Relaxed structures from a DFT study of interstitial Cr in GaAl7N8 (Cm)

They can include metastable forms and reference structures, such as a clean host or a free molecule. Learned potentials proposed many of the starting structures, and made any amorphous part.

A periodic cell (Al28CrGa4N32, charge +4, atomic moments summing to 1.8 μB), relaxed in r2SCAN:
65
Lattice="-5.0094 -6.2314 -5.3961 5.0094 -6.2314 5.3961 -5.0098 -6.2314 5.3975" pbc="T T T"
Al -5.172 -7.678 -2.65
N -4.509 -9.373 -1.926
N -4.425 -6.253 -1.783
Al -2.539 -6.25 -1.788
Al -2.513 -3.142 -1.809
Al -1.657 -9.373 -1.624
Al -0.08 -3.141 -0.072
Ga -0.023 -12.457 0.01
N -6.879 -12.397 -0.043
Al -4.98 -12.447 -0.004
N -7.005 -9.372 -0.012
Ga -5.046 -9.373 0.046
Al -4.981 -6.297 -0.003
N -1.956 -6.261 0.017
Ga -0.026 -6.289 0.011
N -1.938 -3.141 0.002
N -1.81 -9.373 0.155
Al 0.099 -9.373 0.189
Al -7.501 -10.921 0.934
N -4.389 -10.939 0.92
N -4.39 -7.806 0.92
Al -2.548 -4.693 0.877
Al -2.5 -10.927 0.956
N 0.639 -10.949 0.981
Al -2.501 -7.819 0.956
N 0.638 -7.797 0.981
N 0.671 -4.584 1.007
N 0.672 -1.699 1.008
Cr 1.583 -3.142 2.048
N -6.962 -14.106 2.673
N -2.008 -14.056 2.691
Al -4.96 -13.974 2.666
N -6.913 -10.947 2.713
Al -5.026 -10.915 2.703
Al -0.016 -10.924 2.748
Al -5.026 -7.832 2.704
Al -0.016 -7.822 2.748
Al -0.163 -4.836 2.746
N -2.009 -4.688 2.692
N -1.913 -10.932 2.753
N -1.913 -7.814 2.752
N -4.614 -15.603 3.64
Al -2.584 -15.604 3.607
N -4.419 -12.466 3.59
Al -2.533 -12.483 3.593
N -4.433 -9.373 3.603
Al -2.544 -9.373 3.606
N 0.6 -9.373 3.581
N -4.418 -6.279 3.588
Al -2.532 -6.263 3.593
N 0.585 -6.261 3.612
Al 2.471 -6.265 3.608
N -1.871 -12.579 5.353
Ga -0.01 -9.372 5.398
N 3.056 -6.253 5.412
N -2.018 -9.373 5.484
Al -2.366 -11.086 6.192
Al -2.365 -7.659 6.192
Al -2.492 -14.056 6.33
N 0.568 -10.975 6.302
N 0.569 -7.769 6.301
Al 2.462 -7.821 6.272
N -1.903 -14.03 8.109
Al 0.05 -11.002 8.063
N -1.952 -10.872 8.069

A periodic cell (Al28CrGa4N32, charge +2, atomic moments summing to 1.7 μB), relaxed in r2SCAN:
65
Lattice="-5.0094 -6.2314 -5.3961 5.0094 -6.2314 5.3961 -5.0098 -6.2314 5.3975" pbc="T T T"
Al -4.894 -7.621 -2.573
N -4.448 -9.348 -1.872
Al -2.512 -9.348 -1.797
Al -2.491 -6.198 -1.789
N -4.39 -6.128 -1.741
N -1.969 -12.459 0.002
Ga -0.036 -12.457 -0.002
N -7.002 -9.348 0.031
Ga -5.063 -9.348 0.008
N -1.944 -9.348 0
Al -0.039 -9.348 0.022
N -1.969 -6.239 0.002
Ga -0.036 -6.24 -0.002
N -1.889 -3.117 0.004
N -4.423 -10.951 0.876
Al -7.541 -10.915 0.921
Al -2.53 -10.902 0.893
N 0.589 -10.883 0.926
Al -2.53 -7.795 0.893
N 0.589 -7.814 0.926
N -4.423 -7.745 0.876
Al -2.576 -4.722 0.873
N 0.537 -4.592 0.938
N 0.536 -1.642 0.939
Cr -0.808 -3.117 1.807
Al -5.019 -10.929 2.644
Al -5.019 -7.767 2.644
N -1.888 -14.055 2.707
N -6.97 -14.011 2.706
Al -5.057 -14.022 2.716
N -6.907 -10.9 2.703
N -1.905 -10.921 2.684
Al -0.014 -10.874 2.699
N -1.906 -7.775 2.684
Al -0.015 -7.822 2.699
N -1.889 -4.641 2.705
Al 0.116 -4.843 2.822
N -4.377 -9.348 3.445
Al -2.484 -9.348 3.537
N -4.482 -15.58 3.614
N -4.408 -12.464 3.556
Al -2.515 -12.459 3.595
N 0.607 -9.348 3.574
Al 2.501 -9.348 3.586
Al 2.518 -6.267 3.607
N -4.407 -6.233 3.556
Al -2.515 -6.237 3.595
Al -2.619 -15.579 3.69
N 0.619 -6.337 3.655
Al -4.89 -9.349 5.153
N -1.948 -12.457 5.4
Al -0.04 -12.432 5.423
N -2.022 -9.348 5.373
Ga -0.05 -9.348 5.396
Al -0.039 -6.265 5.423
N -1.947 -6.24 5.4
Al -2.531 -14.014 6.318
Al -2.531 -10.901 6.301
N 0.566 -10.92 6.342
Al -2.531 -7.796 6.302
N 0.567 -7.777 6.342
Al 2.435 -7.744 6.27
N -1.898 -14.027 8.1
N -1.96 -10.917 8.102
Al -0.048 -10.906 8.113

A periodic cell (Al28CrGa4N32, charge +2, atomic moments summing to 3.4 μB), relaxed in r2SCAN:
65
Lattice="-5.0094 -6.2314 -5.3961 5.0094 -6.2314 5.3961 -5.0098 -6.2314 5.3975" pbc="T T T"
Al -4.96 -7.784 -2.647
Al -2.311 -3.273 -1.861
Al -7.517 -9.364 -1.751
N -4.37 -9.352 -1.826
Al -2.483 -9.317 -1.805
Al -2.508 -6.26 -1.802
N -4.404 -6.209 -1.786
Al -5.1 -12.376 0.035
N -6.971 -9.365 0.037
N -1.908 -9.368 -0.008
Ga -5.022 -9.342 0.003
Al -5.006 -6.243 0.01
N -1.953 -6.249 -0.01
N -1.875 -3.144 0.014
Ga -0.009 -0.016 -0.001
Al -7.547 -10.926 0.893
N -4.397 -10.924 0.92
Al -2.518 -10.911 0.901
N 0.581 -10.884 0.924
N -4.413 -7.765 0.923
Al -2.527 -7.807 0.879
N 0.603 -7.827 0.888
Al -2.494 -4.702 0.906
N 0.61 -4.654 0.918
N 0.579 -1.59 0.939
Al -0.09 -7.767 2.589
N -6.904 -14.015 2.684
Al -5.006 -14.023 2.72
N -6.867 -11 2.652
Al -4.969 -10.941 2.691
N -1.901 -10.906 2.701
Al -0.003 -10.902 2.708
Al -5.003 -7.79 2.697
N -1.944 -7.794 2.681
N -1.913 -4.668 2.708
Al -0.017 -4.637 2.683
N -1.84 -14.03 2.825
Al 2.634 -6.058 3.459
N -4.399 -15.572 3.599
N -4.361 -12.476 3.554
Al -2.477 -12.453 3.64
N -4.452 -9.358 3.589
Al -2.543 -9.349 3.566
N 0.656 -9.307 3.574
N -4.424 -6.226 3.559
Al -2.521 -6.232 3.581
N 0.595 -6.196 3.554
Cr 1.561 -7.753 4.509
Al -5.017 -15.589 5.384
Ga -5.016 -12.465 5.376
N -1.901 -12.458 5.434
Al -4.976 -9.361 5.404
N -2.001 -9.338 5.369
N 2.979 -6.299 5.362
N -1.946 -6.24 5.382
Ga -0.1 -9.441 5.453
Al -2.521 -14.026 6.299
N 0.63 -10.955 6.316
Al -2.525 -10.897 6.275
Al -2.53 -7.785 6.303
N 0.636 -7.776 6.324
Al 2.669 -7.854 6.499
N -1.838 -10.803 8.029
N -1.926 -14.019 8.13
Al 0.053 -10.877 8.088

A periodic cell (Al28CrGa4N32), relaxed in r2SCAN:
65
Lattice="-5.0094 -6.2314 -5.3961 5.0094 -6.2314 5.3961 -5.0098 -6.2314 5.3975" pbc="T T T"
Al -4.963 -7.631 -2.595
N -4.45 -9.348 -1.862
Al -2.531 -9.348 -1.792
Al -2.492 -6.193 -1.785
N -4.381 -6.136 -1.751
N -1.875 -3.116 -0.139
N -7.009 -9.348 -0.018
Ga -5.066 -9.348 -0.011
N -1.935 -9.349 0.002
Al -0.021 -9.348 -0.002
N -1.983 -6.216 0.015
Ga -0.047 -6.224 0.007
Al -7.539 -10.914 0.881
N -4.421 -10.949 0.887
Al -2.526 -10.914 0.899
N 0.587 -10.878 0.915
Al -2.526 -7.784 0.898
N 0.587 -7.819 0.915
N -4.421 -7.747 0.888
Al -2.529 -4.636 0.931
N 0.549 -4.621 0.939
N 0.548 -1.613 0.94
Cr -0.936 -3.118 1.799
N -6.95 -14.013 2.719
Al -5.036 -14.022 2.719
N -6.916 -10.908 2.664
Al -5.027 -10.913 2.655
N -1.908 -10.892 2.691
Al -0.018 -10.882 2.692
Al -5.027 -7.783 2.655
N -1.907 -7.803 2.69
Al -0.016 -7.815 2.692
N -1.871 -13.911 2.779
N -1.871 -4.786 2.78
Al 0.046 -4.832 2.8
N -4.38 -9.348 3.489
Al 2.495 -9.348 3.544
N -4.447 -15.581 3.601
Al -2.543 -15.58 3.556
N -4.424 -12.447 3.561
Al -2.523 -12.425 3.614
Al -2.495 -9.347 3.566
N 0.595 -9.349 3.555
Al -2.524 -6.273 3.615
N 0.628 -6.328 3.645
Al 2.517 -6.273 3.612
N -4.424 -6.249 3.561
Al -4.96 -9.348 5.214
N -1.934 -12.432 5.417
Al -0.02 -12.428 5.42
N -1.998 -9.348 5.395
Ga -0.023 -9.349 5.4
N -1.934 -6.264 5.417
Al -0.02 -6.269 5.42
N 3.027 -6.25 5.412
Ga 4.962 -6.241 5.404
Al -2.529 -14.014 6.277
Al -2.545 -10.897 6.321
N 0.589 -10.921 6.344
Al -2.546 -7.799 6.32
N 0.587 -7.777 6.345
Al 2.479 -7.829 6.327
N -1.906 -14.02 8.059
N -1.941 -10.915 8.117
Al -0.027 -10.907 8.113

A periodic cell (Al28CrGa4N32, atomic moments summing to 1.6 μB), relaxed in r2SCAN:
65
Lattice="-5.0094 -6.2314 -5.3961 5.0094 -6.2314 5.3961 -5.0098 -6.2314 5.3975" pbc="T T T"
Al -4.946 -7.808 -2.661
Al -2.367 -3.199 -1.946
Al -7.521 -9.359 -1.785
N -4.363 -9.374 -1.831
Al -2.474 -9.354 -1.8
N -4.394 -6.239 -1.808
Al -2.498 -6.246 -1.812
N -6.973 -9.358 0.008
Ga -5.021 -9.315 -0.009
N -1.886 -9.343 -0.006
Al -5.013 -6.248 -0.011
N -1.978 -6.217 -0.004
Ga -0.036 -6.216 0.025
N -1.962 -3.077 -0.015
Al -0.016 -3.117 0.003
Al -5.065 -12.358 0.093
Al -7.527 -10.918 0.895
Al -2.496 -10.895 0.887
N 0.615 -10.907 0.865
N -4.379 -10.847 0.92
N -4.38 -7.753 0.895
Al -2.502 -7.792 0.882
N 0.598 -7.804 0.895
Al -2.545 -4.65 0.889
N 0.591 -1.594 0.925
N 0.562 -4.64 0.953
N -4.204 -13.658 1.156
Al 0.019 -10.944 2.64
N -6.896 -14.032 2.693
N -6.831 -10.992 2.65
Al -4.957 -10.929 2.697
N -1.896 -10.917 2.691
Al -4.979 -7.782 2.665
N -1.926 -7.817 2.687
Al -0.042 -7.848 2.662
N -1.913 -4.668 2.695
Al -0.014 -4.691 2.725
Al -4.984 -13.976 2.752
N -1.809 -14.03 2.821
N 0.779 -9.429 3.275
N -4.367 -6.237 3.526
Al 2.561 -6.206 3.547
N -4.41 -15.573 3.594
Al -2.488 -12.458 3.629
N -4.373 -12.433 3.638
Al -2.555 -9.367 3.568
N -4.454 -9.345 3.592
Al -2.482 -6.242 3.58
N 0.6 -6.248 3.613
Cr 1.25 -7.958 4.718
Ga -4.979 -6.241 5.349
Al -4.996 -15.583 5.395
N -1.908 -12.464 5.413
Ga -0.207 -9.485 5.363
N -2.108 -9.405 5.39
N -1.929 -6.236 5.395
N 3.1 -6.216 5.369
Al -2.519 -14.022 6.29
N 0.576 -10.976 6.317
Al -2.566 -10.947 6.318
Al -2.514 -7.8 6.298
Al 2.679 -7.697 6.475
N -1.845 -14.01 8.046
N -1.886 -10.895 8.081
Al 0.011 -10.899 8.092

A periodic cell (Al28CrGa4N32, atomic moments summing to 3.1 μB), relaxed in r2SCAN:
65
Lattice="-5.0094 -6.2314 -5.3961 5.0094 -6.2314 5.3961 -5.0098 -6.2314 5.3975" pbc="T T T"
Al -4.958 -7.79 -2.664
Al -2.326 -3.162 -1.957
N -4.36 -9.355 -1.837
Al -2.469 -9.349 -1.799
N -4.395 -6.217 -1.804
Al -2.497 -6.232 -1.818
N -1.881 -12.416 -0.01
N -6.965 -9.351 0.001
Ga -5.015 -9.322 -0.015
N -1.875 -9.33 -0.008
Al -5.01 -6.281 -0.005
N -1.985 -6.206 -0.012
Ga -0.048 -6.199 -0.016
N -1.929 -3.065 -0.021
Al -5.032 -12.355 0.066
N 0.61 -7.778 0.835
Al -7.514 -10.913 0.89
Al -2.475 -10.878 0.893
N 0.631 -10.897 0.859
N -4.361 -10.848 0.908
N -4.374 -7.773 0.895
Al -2.502 -7.785 0.875
Al -2.537 -4.639 0.894
N 0.595 -1.583 0.938
N 0.527 -4.651 0.954
N -4.209 -13.663 1.126
N -6.825 -10.976 2.648
Al 0.035 -10.912 2.636
Al -0.031 -7.795 2.57
N -6.889 -14.024 2.696
Al -4.975 -13.971 2.738
Al -4.948 -10.918 2.681
N -1.879 -10.896 2.7
Al -4.963 -7.776 2.669
N -1.912 -7.802 2.678
N -1.911 -4.662 2.701
Al -0.018 -4.67 2.725
N -1.821 -14.017 2.795
N 0.81 -9.363 3.175
N -4.409 -15.575 3.581
Al -2.509 -15.578 3.601
N -4.362 -12.422 3.612
Al -2.479 -12.446 3.62
Al -2.538 -9.354 3.579
N -4.441 -9.341 3.584
N -4.348 -6.255 3.561
Al -2.469 -6.237 3.587
N 0.614 -6.235 3.594
Al 2.548 -6.227 3.59
Cr 1.051 -8.18 4.726
Al -4.984 -15.577 5.381
N -1.906 -12.46 5.412
N -2.209 -9.433 5.437
Al -4.998 -9.341 5.401
Ga -4.969 -6.237 5.37
N -1.906 -6.24 5.397
Ga -0.342 -9.648 5.555
Al -2.508 -14.018 6.288
Al -2.521 -7.789 6.311
N 0.587 -11.074 6.396
Al -2.62 -10.987 6.354
Al 2.663 -7.678 6.431
N -1.826 -13.984 8.048
N -1.894 -10.908 8.101
Al 0.006 -10.937 8.146

A periodic cell (Al28CrGa4N32, charge +6), relaxed in r2SCAN:
65
Lattice="-5.0094 -6.2314 -5.3961 5.0094 -6.2314 5.3961 -5.0098 -6.2314 5.3975" pbc="T T T"
Al -5.019 -7.763 -2.752
Al -2.512 -3.129 -1.857
N -4.38 -9.254 -1.829
N -4.43 -6.21 -1.844
Al -2.55 -6.154 -1.845
Al -2.51 -9.199 -1.75
N -6.852 -12.416 0.047
Al -4.966 -12.42 0.025
N -1.857 -9.363 -0.022
N -6.941 -9.338 -0.042
Ga -5.008 -9.347 -0.027
N -1.947 -3.167 0.035
N -2.06 -6.064 0.115
Al -7.491 -10.873 0.905
N -4.361 -10.882 0.905
Al -2.477 -10.911 0.878
N 0.648 -10.856 0.893
Al -2.387 -7.912 0.905
N -4.301 -7.569 0.928
Cr -1.53 -4.562 0.868
N 0.3 -4.613 0.914
N 0.677 -1.509 0.909
N 0.6 -7.828 0.952
Al -3.6 -5.827 1.589
N -2.118 -4.677 2.495
Al -5.012 -13.98 2.694
N -1.897 -14.02 2.673
N -6.899 -10.875 2.7
Al -5.011 -10.865 2.666
N -1.864 -10.892 2.658
Al 0.017 -10.883 2.659
Al -5.028 -7.813 2.714
Al 0.015 -7.769 2.721
N -1.887 -7.736 2.684
N -6.889 -13.946 2.751
Al 0.682 -4.65 2.763
N -4.327 -6.141 3.409
N -4.392 -12.416 3.503
Al -2.507 -12.439 3.487
Al -2.457 -9.352 3.494
N -4.358 -9.324 3.526
N -4.454 -15.532 3.605
Al -2.559 -15.505 3.577
N 0.611 -9.336 3.574
Al 2.492 -6.331 3.642
N 0.6 -6.249 3.621
Al -2.379 -6.276 3.729
Al -0.208 -12.554 5.187
Ga -4.656 -12.541 5.324
N -2.07 -12.519 5.331
Al -4.324 -9.27 5.343
Ga -4.982 -18.658 5.407
Al -4.976 -15.577 5.412
N -2.145 -9.31 5.383
Ga 0.002 -9.287 5.369
N 3.103 -6.255 5.378
Al -2.515 -14.071 6.307
Al -1.947 -10.93 6.273
N 0.61 -7.757 6.312
Al 2.496 -7.752 6.33
N 0.046 -10.986 6.359
Al -2.444 -7.688 6.37
N -1.883 -14.029 8.085
N -2.177 -10.882 8.144
Al -0.259 -10.773 8.278

A periodic cell (Al28CrGa4N32, charge +1, atomic moments summing to 0.8 μB), relaxed in r2SCAN:
65
Lattice="-5.0094 -6.2314 -5.3961 5.0094 -6.2314 5.3961 -5.0098 -6.2314 5.3975" pbc="T T T"
Al -4.937 -7.631 -2.599
N -4.448 -9.348 -1.861
Al -2.523 -9.348 -1.799
Al -2.496 -6.204 -1.794
N -4.394 -6.141 -1.75
N -1.97 -12.454 -0.002
Ga -0.033 -12.456 0
N -6.994 -9.348 0.019
Ga -5.053 -9.348 0.003
N -1.937 -9.348 -0.002
Al -0.027 -9.349 0.008
N -1.97 -6.243 -0.002
Ga -0.033 -6.24 0
N -1.917 -3.117 -0.038
Al -7.538 -10.913 0.908
N -4.42 -10.95 0.89
Al -2.527 -10.901 0.897
N 0.591 -10.875 0.924
Al -2.527 -7.795 0.897
N 0.591 -7.822 0.924
N -4.42 -7.747 0.89
Al -2.55 -4.713 0.886
N 0.553 -4.626 0.932
N 0.553 -1.608 0.932
Cr -0.854 -3.117 1.797
N -6.955 -14.014 2.707
Al -5.041 -14.024 2.716
N -1.911 -13.993 2.728
N -6.914 -10.903 2.692
Al -5.025 -10.921 2.657
N -1.909 -10.907 2.689
Al -0.018 -10.876 2.697
Al -5.025 -7.775 2.657
N -1.909 -7.789 2.689
Al -0.018 -7.82 2.697
N -1.911 -4.703 2.728
Al 0.073 -4.835 2.797
N -4.39 -9.348 3.484
N -4.453 -15.58 3.607
Al -2.564 -15.58 3.646
N -4.416 -12.458 3.556
Al -2.523 -12.449 3.599
Al -2.495 -9.348 3.557
N 0.6 -9.348 3.567
Al 2.494 -9.348 3.578
N 0.615 -6.325 3.647
Al 2.513 -6.261 3.602
N -4.416 -6.239 3.556
Al -2.523 -6.248 3.6
Al -4.927 -9.348 5.208
N -1.938 -12.452 5.404
Al -0.03 -12.435 5.422
N -2.006 -9.349 5.385
Ga -0.034 -9.348 5.4
Al -0.03 -6.262 5.422
N -1.938 -6.245 5.404
Al -2.528 -14.015 6.304
Al -2.535 -10.903 6.306
N 0.58 -10.924 6.34
Al -2.535 -7.794 6.306
N 0.58 -7.773 6.34
Al 2.459 -7.753 6.282
N -1.905 -14.024 8.088
N -1.946 -10.914 8.104
Al -0.032 -10.904 8.112

A periodic cell (Al28CrGa4N32, charge +3, atomic moments summing to 2.6 μB), relaxed in r2SCAN:
65
Lattice="-5.0094 -6.2314 -5.3961 5.0094 -6.2314 5.3961 -5.0098 -6.2314 5.3975" pbc="T T T"
Al -4.853 -7.583 -2.574
N -4.479 -9.348 -1.916
Al -2.513 -9.348 -1.804
Al -2.486 -6.188 -1.787
Al -2.495 -3.117 -1.807
N -4.384 -6.106 -1.726
Al -5.06 -12.492 0.031
N -1.968 -12.457 0.001
Ga -0.039 -12.447 -0.003
N -7.005 -9.348 0.025
Ga -5.072 -9.348 0.005
N -1.951 -9.348 -0.011
Al -0.044 -9.349 0.024
Ga -0.04 -6.25 -0.003
N -1.969 -6.24 0.001
N -1.861 -3.117 0.067
Al -7.543 -10.91 0.926
N -4.424 -10.948 0.865
Al -2.531 -10.897 0.888
N 0.589 -10.883 0.931
Al -2.531 -7.799 0.888
N 0.588 -7.814 0.931
N -4.424 -7.749 0.865
Al -2.616 -4.752 0.867
N 0.527 -4.583 0.954
N 0.528 -1.65 0.955
Cr -0.821 -3.117 1.796
Al -5.014 -10.928 2.638
Al -5.013 -7.768 2.638
N -1.857 -14.08 2.677
N -6.987 -14.006 2.706
Al -5.073 -14.023 2.725
N -6.9 -10.895 2.711
N -1.902 -10.924 2.679
Al -0.012 -10.863 2.703
N -1.902 -7.772 2.679
Al -0.012 -7.833 2.703
N -1.857 -4.616 2.676
Al 0.161 -4.881 2.823
N -4.369 -9.348 3.436
Al -2.478 -9.348 3.525
N -4.486 -15.58 3.613
N -4.404 -12.466 3.556
Al -2.514 -12.451 3.596
N 0.621 -9.348 3.592
Al 2.524 -6.278 3.61
N -4.403 -6.23 3.556
Al -2.513 -6.244 3.595
Al -2.629 -15.58 3.695
N 0.626 -6.36 3.671
Al -4.826 -9.348 5.15
N -1.954 -12.463 5.397
Al -0.05 -12.436 5.427
N -2.037 -9.348 5.37
Ga -0.062 -9.348 5.399
N -1.954 -6.234 5.396
Al -2.534 -14.019 6.323
Al -2.523 -10.905 6.299
Al -2.522 -7.791 6.299
Al 2.394 -7.713 6.264
N 0.544 -10.921 6.35
N 0.546 -7.775 6.35
N -1.891 -14.033 8.107
N -1.979 -10.922 8.102
Al -0.063 -10.906 8.122

A periodic cell (Al28CrGa4N32, charge +5, atomic moments summing to 0.9 μB), relaxed in r2SCAN:
65
Lattice="-5.0094 -6.2314 -5.3961 5.0094 -6.2314 5.3961 -5.0098 -6.2314 5.3975" pbc="T T T"
Al -5.206 -7.613 -2.693
N -4.473 -9.372 -1.911
N -4.427 -6.253 -1.781
Al -2.543 -6.246 -1.792
Al -2.504 -3.142 -1.813
Al -1.623 -9.373 -1.612
Al -0.077 -3.141 -0.074
N -6.886 -12.407 -0.041
Al -4.988 -12.446 -0.002
Ga -0.026 -12.43 -0.008
N -7.005 -9.372 -0.009
Al -4.989 -6.299 -0.002
N -1.95 -6.261 0.012
Ga -0.028 -6.316 -0.01
N -1.933 -3.142 0.002
Ga -5.067 -9.371 0.112
N -1.8 -9.373 0.159
Al 0.107 -9.373 0.204
Al -7.501 -10.931 0.936
N -4.387 -10.943 0.922
N -4.387 -7.8 0.923
Al -2.555 -4.693 0.865
N 0.642 -10.955 0.987
Al -2.496 -10.926 0.955
Al -2.496 -7.82 0.956
N 0.642 -7.79 0.986
N 0.697 -4.549 1.034
N 0.698 -1.734 1.034
Cr 1.525 -3.141 2.143
N -6.989 -14.138 2.666
N -2.016 -14.06 2.688
Al -4.948 -13.983 2.656
N -6.909 -10.952 2.712
Al -5.026 -10.917 2.708
N -1.912 -10.937 2.747
Al -5.026 -7.829 2.709
N -1.912 -7.809 2.748
Al -0.018 -7.831 2.749
Al -0.198 -4.9 2.704
N -2.017 -4.686 2.689
Al -0.018 -10.914 2.75
N -4.611 -15.604 3.645
Al -2.588 -15.604 3.614
N -4.422 -12.473 3.584
Al -2.538 -12.476 3.598
N -4.431 -9.373 3.604
Al -2.541 -9.373 3.593
N 0.614 -9.372 3.577
N -4.422 -6.273 3.585
Al -2.538 -6.27 3.599
N 0.583 -6.26 3.615
Al 2.467 -6.268 3.604
N -1.877 -12.569 5.355
N -1.996 -9.373 5.449
Ga -0.004 -9.373 5.384
N 3.061 -6.253 5.408
Al -2.344 -11.054 6.18
Al -2.343 -7.691 6.18
Al -2.492 -14.046 6.333
N 0.564 -10.976 6.296
N 0.565 -7.769 6.295
Al 2.455 -7.822 6.26
N -1.899 -14.025 8.108
Al 0.061 -10.994 8.055
N -1.979 -10.839 8.063

A periodic cell (Al28CrGa4N32, charge +4, atomic moments summing to 1.8 μB), relaxed in r2SCAN:
65
Lattice="-5.0094 -6.2314 -5.3961 5.0094 -6.2314 5.3961 -5.0098 -6.2314 5.3975" pbc="T T T"
Al -4.912 -7.793 -2.519
Al -2.308 -3.258 -1.917
Al -7.518 -9.351 -1.777
N -4.352 -9.394 -1.803
Al -2.473 -9.337 -1.797
N -4.385 -6.188 -1.763
Al -2.495 -6.247 -1.798
Ga -9.946 -12.383 -0.061
Al -5.191 -12.324 0.023
N -6.976 -9.352 0.026
N -1.906 -9.371 -0.007
Ga -5.03 -9.342 0.018
Al -5.015 -6.242 0.026
N -1.957 -6.226 -0.008
N -1.947 -3.067 -0.033
Al -7.556 -10.896 0.886
N -4.404 -10.935 0.914
Al -2.528 -10.907 0.9
N 0.578 -10.851 0.933
N -4.416 -7.764 0.925
Al -2.524 -7.801 0.875
N 0.602 -7.822 0.907
Al -2.513 -4.68 0.907
N 0.584 -4.678 0.932
N 0.41 -1.592 0.946
N -6.874 -10.997 2.636
Al -0.078 -7.782 2.61
N -6.934 -14.02 2.667
Al -5.021 -14.027 2.715
Al -4.978 -10.955 2.675
N -1.89 -10.903 2.698
Al -0.001 -10.917 2.707
Al -5.013 -7.789 2.688
N -1.932 -7.796 2.681
N -1.893 -4.672 2.701
Al -0.008 -4.663 2.709
N -1.803 -14.027 2.832
N -4.367 -12.487 3.535
Al -2.556 -9.347 3.536
N -4.426 -6.221 3.525
Al -2.53 -6.234 3.548
Al 2.618 -6.092 3.462
N -4.408 -15.566 3.58
Al -2.479 -12.464 3.623
N -4.464 -9.367 3.565
N 0.707 -9.244 3.638
N 0.639 -6.317 3.669
Cr 1.566 -7.814 4.761
Al -4.941 -9.431 5.35
N 2.986 -6.328 5.341
Al -5.022 -15.561 5.379
Ga -5.031 -12.489 5.368
N -1.909 -12.456 5.427
Ga -0.187 -9.509 5.426
N -2.07 -9.334 5.368
N -2.028 -6.234 5.374
N 0.505 -7.732 6.205
Al -2.528 -14.019 6.288
Al -2.547 -10.923 6.283
N 0.613 -10.938 6.316
Al -2.586 -7.778 6.306
Al 3.375 -7.799 6.451
N -1.866 -10.829 8.033
Al 0.025 -10.868 8.08
N -1.948 -14.017 8.154

A periodic cell (Al28CrGa4N32, charge +3, atomic moments summing to 2.6 μB), relaxed in r2SCAN:
65
Lattice="-5.0094 -6.2314 -5.3961 5.0094 -6.2314 5.3961 -5.0098 -6.2314 5.3975" pbc="T T T"
Al -4.958 -7.723 -2.714
N -4.434 -9.307 -1.844
Al -2.526 -9.323 -1.827
N -4.386 -6.189 -1.817
Al -2.496 -6.222 -1.745
Cr -8.332 -10.885 -0.896
N -6.972 -12.368 -0.03
Al -4.995 -12.428 0.003
N -7.022 -9.38 -0.035
Ga -4.997 -9.323 -0.001
N -1.94 -9.33 -0.032
Al -0.084 -9.236 0.04
N -1.959 -6.213 0.049
Ga -0.011 -6.197 0.005
Al 0.002 -3.094 0.013
N -1.905 -3.074 0.052
N 0.68 -10.848 0.849
N -4.44 -10.906 0.94
Al -2.533 -10.871 0.895
Al -2.532 -7.788 0.873
N 0.625 -7.782 0.911
N -4.423 -7.73 0.921
Al -2.532 -4.64 0.901
N 0.589 -4.617 0.929
N 0.628 -1.568 0.915
Al -7.33 -10.872 1.152
N -1.842 -13.874 2.621
N -1.84 -7.889 2.622
N -6.904 -13.991 2.704
Al -5.01 -13.981 2.698
N -1.879 -10.872 2.663
Al 0.018 -10.876 2.699
Al -5.006 -7.768 2.702
Al 0.054 -7.805 2.678
Al 0.005 -4.641 2.701
Al -4.949 -10.88 2.76
N -1.964 -4.639 2.779
N -6.836 -10.881 2.856
Al -2.34 -15.342 3.476
N 0.66 -9.335 3.541
Al -2.301 -6.407 3.473
N -4.354 -15.611 3.618
N -4.362 -12.46 3.574
Al -2.475 -12.394 3.589
Al -2.502 -9.358 3.586
N -4.397 -9.299 3.612
N 0.534 -6.215 3.589
Al 2.456 -6.202 3.562
N -4.319 -6.149 3.578
Al 2.541 -9.299 3.655
N -1.901 -12.442 5.383
Al 0 -12.433 5.371
N -1.957 -9.313 5.379
Ga -0.014 -9.322 5.363
Ga 4.905 -6.3 5.435
N 3.01 -6.189 5.358
Al -2.51 -13.975 6.297
Al -2.527 -10.881 6.273
N 0.6 -10.906 6.285
Al -2.507 -7.771 6.298
N 0.581 -7.734 6.315
Al 2.472 -7.74 6.268
Al -0.09 -10.883 7.984
N -1.893 -13.987 8.098
N -1.941 -10.882 8.076

A periodic cell (Al28CrGa4N32, charge +2, atomic moments summing to 1.7 μB), relaxed in r2SCAN:
65
Lattice="-5.0094 -6.2314 -5.3961 5.0094 -6.2314 5.3961 -5.0098 -6.2314 5.3975" pbc="T T T"
Ga -4.991 -6.245 -5.376
Al -4.937 -7.843 -2.697
Al -7.49 -9.396 -1.791
N -4.334 -9.381 -1.832
N -4.431 -6.259 -1.79
Al -2.514 -6.249 -1.817
Al -2.488 -3.139 -1.804
Al -2.451 -9.35 -1.739
N -6.941 -9.367 0.004
Ga -4.995 -9.37 -0.006
Al -4.977 -6.248 0.018
N -1.969 -6.237 -0.018
N -1.897 -3.144 -0.01
Al -0.02 -3.073 0.036
N -1.932 -12.49 0.057
N -1.879 -9.351 0.054
Ga -0.064 -6.339 0.051
N -4.379 -10.955 0.914
Al -7.503 -10.929 0.908
Al -2.499 -10.917 0.921
N 0.62 -10.896 0.946
N 0.652 -7.854 0.934
N -4.396 -7.778 0.935
Al -2.508 -7.787 0.888
Al -2.496 -4.684 0.911
N 0.672 -4.673 0.903
N 0.648 -1.599 0.93
Al -5.034 -10.922 2.64
N -1.818 -7.695 2.642
N -1.823 -14.144 2.653
N -6.883 -14.04 2.714
Al -4.985 -14.043 2.717
N -6.905 -10.928 2.704
Al 0.02 -10.922 2.719
Al -4.991 -7.797 2.717
Al 0.075 -7.778 2.704
N -1.864 -4.684 2.691
Al 0.035 -4.692 2.712
N -1.929 -10.908 2.773
Al -2.331 -12.668 3.52
Al -2.37 -9.159 3.492
N -4.378 -15.584 3.624
N -4.327 -12.466 3.583
N -4.355 -9.374 3.607
N 0.615 -9.359 3.569
N -4.34 -6.263 3.586
Al -2.452 -6.211 3.608
N 0.64 -6.238 3.605
Al 2.533 -6.263 3.66
Cr -3.274 -10.939 4.52
Al -4.982 -15.607 5.424
N -1.914 -12.454 5.403
N -1.982 -9.404 5.377
Ga 0.023 -9.37 5.407
N -1.876 -6.252 5.404
Al 0.027 -6.25 5.398
Al -2.478 -14.053 6.32
N 0.607 -10.954 6.346
Al -2.485 -7.797 6.309
N 0.619 -7.782 6.332
Al 2.513 -7.836 6.289
Al -2.345 -10.94 6.53
N -1.877 -14.033 8.12
N -1.813 -10.927 8.238
Al 0.075 -10.926 8.158
